Relaxed structures: Pm-3m SrMnO3(111) on R-3c Al2O3(01-12)

2 cells of SrMnO3(111) on 2 of Al2O3(01-12), with [01-1] along [01-1-1]; the film is strained by +2.4% and −4.5% in the plane and +0.7% along its normal. The learned potential PET-MAD placed the film on the substrate, for up to three pairs of terminations. DFT then relaxed up to 6 Å on each side of the interface, with the rest of the substrate held and the rest of the film rigid, and the same atoms of each slab alone.

The strained slab of Pm-3m SrMnO3(111) alone (22 Mn, 66 O and 22 Sr atoms), relaxed in r2SCAN+rVV10:
110
Lattice="0 5.1145 0 -9.4981 0 0 0 0 38.4" pbc="T T F"
O -5.628 4.83 6.877
Sr -5.435 2.244 6.982
O -3.076 2.364 7.288
O -0.241 2.512 7.603
Mn -1.747 2.358 8.268
Mn -5.644 4.794 8.599
O -6.7 3.392 8.85
O -6.742 0.921 9.139
Sr -9.006 4.792 9.157
O -1.618 0.998 9.317
O -4.133 4.907 9.439
O -1.704 3.598 9.453
Mn -7.187 2.317 10.388
Mn -2.614 4.922 10.459
O -8.067 3.709 11.26
O -8.161 1.14 11.434
O -3.239 1.103 11.54
O -0.915 4.905 11.514
O -5.619 2.359 11.552
Sr -1.004 2.35 11.598
O -3.294 3.71 11.611
Sr -5.643 4.919 11.668
Mn -4.092 2.361 12.575
Mn -8.862 4.923 12.559
O -4.845 1.071 13.71
O -0.095 1.07 13.711
Sr -7.219 2.349 13.711
O -2.47 2.349 13.713
O -4.844 3.628 13.711
O -0.096 3.628 13.71
O -7.219 4.907 13.713
Sr -2.47 4.906 13.711
Mn -0.886 2.349 14.813
Mn -5.635 4.906 14.813
O -6.427 1.07 15.913
O -1.679 1.071 15.913
O -8.802 2.349 15.915
Sr -4.053 2.349 15.914
O -6.428 3.628 15.913
O -1.678 3.628 15.913
Sr -8.802 4.906 15.914
O -4.053 4.907 15.915
Mn -7.218 2.349 17.015
Mn -2.469 4.906 17.015
O -8.011 1.071 18.115
O -3.261 1.07 18.116
O -5.636 2.349 18.118
Sr -0.887 2.349 18.116
O -8.01 3.628 18.116
O -3.262 3.628 18.115
Sr -5.636 4.906 18.116
O -0.887 4.907 18.118
Mn -4.052 2.349 19.217
Mn -8.801 4.906 19.217
O -4.845 1.071 20.317
O -0.095 1.07 20.318
Sr -7.219 2.349 20.319
O -2.47 2.349 20.32
O -4.844 3.628 20.318
O -0.096 3.628 20.317
O -7.219 4.907 20.32
Sr -2.47 4.906 20.319
Mn -0.886 2.349 21.42
Mn -5.635 4.906 21.42
O -6.427 1.07 22.52
O -1.679 1.071 22.52
O -8.802 2.349 22.523
Sr -4.053 2.349 22.521
O -6.428 3.628 22.52
O -1.678 3.628 22.52
Sr -8.802 4.906 22.521
O -4.053 4.907 22.523
Mn -7.218 2.349 23.622
Mn -2.469 4.906 23.622
O -8.011 1.071 24.722
O -3.261 1.07 24.723
O -5.636 2.349 24.725
Sr -0.887 2.349 24.723
O -8.01 3.628 24.723
O -3.262 3.628 24.722
Sr -5.636 4.906 24.723
O -0.887 4.907 24.725
Mn -4.052 2.349 25.825
Mn -8.801 4.906 25.825
O -0.032 1.165 26.778
Sr -2.411 4.905 26.826
O -7.192 4.898 26.896
O -4.754 1.051 26.986
Sr -7.256 2.341 27.017
O -2.423 2.37 26.979
O -4.734 3.662 26.974
O -0.127 3.726 27.004
Mn -0.799 2.297 28.047
Mn -5.711 4.893 27.977
O -1.508 0.785 28.92
O -6.303 1.058 29.099
O -8.833 2.305 29.077
O -6.277 3.595 29.084
Sr -4.064 2.317 29.164
Sr -8.557 4.869 29.323
O -1.71 3.263 29.499
O -3.909 4.907 29.794
Mn -2.207 4.843 30.141
Mn -6.88 2.315 30.545
O -7.785 1.02 31.317
O -5.272 2.325 31.319
O -7.786 3.622 31.295
Sr -0.299 2.316 31.514
Sr -5.702 4.877 31.568
O -1.46 5.079 31.657

The strained slab of Pm-3m SrMnO3(111) alone (22 Mn, 66 O and 22 Sr atoms), relaxed in r2SCAN+rVV10:
110
Lattice="0 5.1145 0 -9.4981 0 0 0 0 38.4" pbc="T T F"
O -5.132 1.604 6.791
Sr -1.13 1.964 7.025
Sr -6.559 4.571 7.013
O -8.574 0.687 7.158
O -8.567 3.248 7.163
O -1.489 4.52 7.174
Mn -9.413 4.523 8.056
Mn -4.635 1.978 8.358
O -5.239 3.505 8.959
O -2.948 1.976 9.094
Sr -7.909 1.968 9.274
O -7.678 4.511 9.341
O -0.639 0.711 9.359
O -5.513 0.857 9.361
O -0.648 3.251 9.377
Sr -2.852 4.531 9.363
Mn -1.386 1.972 10.395
Mn -6.218 4.542 10.408
O -6.852 3.13 11.399
O -2.239 0.685 11.502
O -9.328 1.973 11.528
O -2.254 3.229 11.508
Sr -9.351 4.525 11.493
O -4.556 4.514 11.468
O -6.988 0.585 11.576
Sr -4.563 1.954 11.601
Mn -7.747 1.958 12.602
Mn -2.997 4.516 12.602
O -8.539 0.68 13.702
O -3.79 0.68 13.703
O -6.164 1.959 13.705
Sr -1.415 1.958 13.704
O -8.539 3.237 13.703
O -3.79 3.238 13.702
Sr -6.164 4.516 13.704
O -1.415 4.517 13.705
Mn -4.58 1.958 14.805
Mn -9.329 4.516 14.805
O -5.373 0.68 15.905
O -0.624 0.68 15.905
Sr -7.747 1.958 15.906
O -2.998 1.959 15.908
O -5.373 3.237 15.905
O -0.624 3.238 15.905
O -7.747 4.517 15.908
Sr -2.998 4.516 15.906
Mn -1.414 1.958 17.007
Mn -6.163 4.516 17.007
O -6.956 0.68 18.108
O -2.207 0.68 18.107
O -9.33 1.959 18.11
Sr -4.581 1.958 18.108
O -6.956 3.238 18.107
O -2.207 3.237 18.108
Sr -9.33 4.516 18.108
O -4.581 4.517 18.11
Mn -7.747 1.958 19.209
Mn -2.997 4.516 19.209
O -8.539 0.68 20.309
O -3.79 0.68 20.31
O -6.164 1.959 20.312
Sr -1.415 1.958 20.311
O -8.539 3.237 20.31
O -3.79 3.238 20.309
Sr -6.164 4.516 20.311
O -1.415 4.517 20.312
Mn -4.58 1.958 21.412
Mn -9.329 4.516 21.412
O -5.373 0.68 22.512
O -0.624 0.68 22.512
Sr -7.747 1.958 22.513
O -2.998 1.959 22.515
O -5.373 3.237 22.512
O -0.624 3.238 22.512
O -7.747 4.517 22.515
Sr -2.998 4.516 22.513
Mn -1.414 1.958 23.614
Mn -6.163 4.516 23.614
O -6.956 0.68 24.715
O -2.207 0.68 24.714
O -9.33 1.959 24.717
Sr -4.581 1.958 24.715
O -6.956 3.238 24.714
O -2.207 3.237 24.715
Sr -9.33 4.516 24.715
O -4.581 4.517 24.717
Mn -7.664 1.907 25.859
Mn -3.025 4.517 25.851
Sr -1.375 1.994 26.745
O -3.871 0.699 26.783
O -8.49 0.599 26.898
O -3.693 3.161 26.877
O -1.388 4.577 26.887
O -6.253 2.009 26.95
Sr -6.067 4.494 26.976
O -8.584 3.232 27.452
Mn -4.235 1.894 28.126
Mn -0.032 4.609 28.055
O -2.663 1.513 28.948
O -5.277 0.695 29.012
O -5.06 3.151 29.098
O -0.069 0.915 29.224
Sr -7.338 2.015 29.351
O -0.824 3.66 29.495
Mn -1.298 2.013 29.889
Mn -5.362 4.5 30.224
O -7.094 4.401 30.305
O -4.24 4.572 31.499
O -1.497 1.938 31.579
Sr -1.995 4.56 31.634
